Relaxed surfaces of CaIrO3 (Pnma)

Miller indices refer to the conventional cell with roughly a = 5.6 Å, b = 7.6 Å, c = 5.3 Å. A slab's termination, or an adsorbate's site, needn't be the most stable one. Unless it was free, the lattice is the bulk crystal's, which may come from another functional.

A (112) slab (20 Ca, 20 Ir and 60 O atoms, net moment 21.5 μB), relaxed in r2SCAN with the first 36 atoms held:
100
Lattice="9.5053 0 0 -2.8311 10.5064 0 0 0 25.9934" pbc="T T F"
O 6.853 2.311 11.028
Ca 4.661 9.303 11.054
O 0.984 6.729 11.516
O 5.184 0.032 11.622
Ir 3.084 3.38 11.569
Ir 1.669 8.633 11.569
O -0.685 4.449 12.11
Ca -1.324 7.963 12.084
Ca -0.344 2.199 12.383
O 3.412 5.186 12.416
O -1.743 10.442 12.415
O 3.346 8.102 12.543
O 7.846 0.312 12.696
Ir 6.168 1.421 12.713
O 4.49 2.53 12.729
Ir 4.753 6.674 12.713
O 6.159 5.246 12.883
Ca 3.175 0.643 13.043
O 1.743 2.907 13.01
O 6.093 8.162 13.009
Ca 1.324 5.385 13.341
O 0.685 8.9 13.315
O 7.152 2.81 13.803
Ir 7.837 4.715 13.856
O -0.984 6.62 13.909
Ir 6.421 9.968 13.856
O 5.484 0.531 14.397
Ca 4.844 4.045 14.371
O 0.075 1.268 14.703
O 4.425 6.523 14.702
Ca 2.993 8.787 14.67
O 0.009 4.184 14.83
Ir 1.416 2.756 15
O 1.678 6.9 14.983
Ir 0 8.009 15
O -1.678 9.118 15.016
O 8.952 1.883 7.687
O 3.526 5.327 7.745
Ca -1.317 5.558 7.691
O -1.854 7.796 7.791
O 3.612 2.606 7.935
Ca 6.48 9.989 7.886
O 1.81 10.159 7.971
Ir 4.703 4.071 8.284
O 4.946 8.195 8.325
O 6.238 2.719 8.384
Ir 3.35 9.26 8.387
Ca 0.194 8.532 8.513
O 1.789 0.202 8.576
O 6.127 5.501 8.554
Ca 1.479 2.579 8.671
O 0.602 6.162 8.736
O 7.388 0.226 9.089
Ir 7.907 2.121 9.239
O -0.991 4.028 9.325
Ir 6.424 7.311 9.306
Ca 4.79 1.305 9.586
O 2.37 8.204 9.708
Ca 2.947 6.063 9.865
O 4.503 3.858 10.231
O 6.741 9.135 10.164
O 0.076 1.597 10.271
O 1.686 4.2 10.359
Ir 0.021 5.364 10.432
Ir 1.422 0.109 10.466
O -1.657 6.475 10.452
O -0.02 9.177 10.622
O 2.793 1.57 10.718
O 5.017 6.858 10.741
Ca 6.586 4.566 10.793
O 2.854 1.332 15.159
O 5.147 9.51 15.185
Ca 6.418 7.328 15.278
O 2.769 4.251 15.36
Ca 7.413 1.325 15.525
O 6.887 5.081 15.547
O 0.954 9.442 16.129
Ir 4.504 0.847 16.189
O 5.291 2.704 16.203
Ir 3.059 6.084 16.19
Ca 1.646 0.105 16.692
O -0.616 7.156 16.769
Ca -0.295 4.947 16.929
O 0.915 2.559 17.028
O 3.302 7.915 16.98
O 6.1 0.138 17.147
Ir 6.148 4.241 17.239
O 4.465 5.213 17.277
Ca 3.005 3.437 17.566
O 1.764 5.626 17.611
O 3.487 1.207 17.731
O 7.728 3.318 17.902
Ca 1.222 8.05 17.893
Ir 4.425 9.318 17.875
Ir 8.856 1.874 17.958
O 7.055 5.775 18.098
Ir 7.435 7.618 18.071
O -1.036 9.111 18.394
O 5.742 8.216 18.538
O 8.328 0.283 18.626

A (101) slab (12 Ca, 12 Ir and 36 O atoms, net moment 9.4 μB), relaxed in r2SCAN with the first 20 atoms held:
60
Lattice="7.657 0 0 0 7.731 0 0 0 25.5698" pbc="T T F"
Ca 5.743 5.399 11.368
Ca 5.743 1.68 11.524
O 4.236 3.709 11.723
O 7.25 3.709 11.723
O 0.407 6.7 11.673
O 3.421 6.7 11.673
Ca 1.914 0.998 11.872
Ca 1.914 5.01 12.028
O 1.914 2.928 13.053
O 4.236 1.222 13.189
O 7.25 1.222 13.189
O 5.743 6.459 13.367
Ir 0 3.153 13.627
Ir 3.829 3.153 13.627
Ir 0 7.019 13.627
Ir 3.829 7.019 13.627
O 1.914 7.578 13.888
O 0.407 5.084 14.065
O 3.421 5.084 14.065
O 5.743 3.379 14.202
Ca 5.743 1.635 7.737
O 0.31 3.157 7.81
O 3.518 3.157 7.81
Ca 5.743 5.997 7.803
O 4.18 7.687 7.795
O 7.305 7.687 7.795
Ca 1.914 1.423 8.15
Ca 1.914 4.98 8.06
O 1.914 7.02 9.105
O 4.214 5.329 9.284
O 7.271 5.329 9.284
O 5.743 2.828 9.539
Ir 0.013 7.27 9.745
Ir 3.815 7.27 9.745
Ir 0.008 3.383 9.764
Ir 3.821 3.383 9.764
O 1.914 3.964 10.008
O 0.449 1.456 10.159
O 3.379 1.456 10.159
O 5.743 7.491 10.309
Ca 5.743 1.334 15.25
Ca 5.743 5.281 15.438
O 0.423 2.517 15.455
O 3.405 2.517 15.455
O 4.253 7.381 15.554
O 7.232 7.381 15.554
Ca 1.914 4.693 15.812
Ca 1.914 0.856 15.94
O 4.045 4.828 16.935
O 7.441 4.828 16.935
O 1.914 6.614 16.992
O 5.743 2.557 17.325
Ir 0.01 2.837 17.388
Ir 3.819 2.837 17.388
Ir 3.922 6.809 17.46
Ir 7.564 6.809 17.46
O 1.914 3.173 17.718
O 0.267 0.944 17.914
O 3.561 0.944 17.914
O 5.743 6.827 18.009
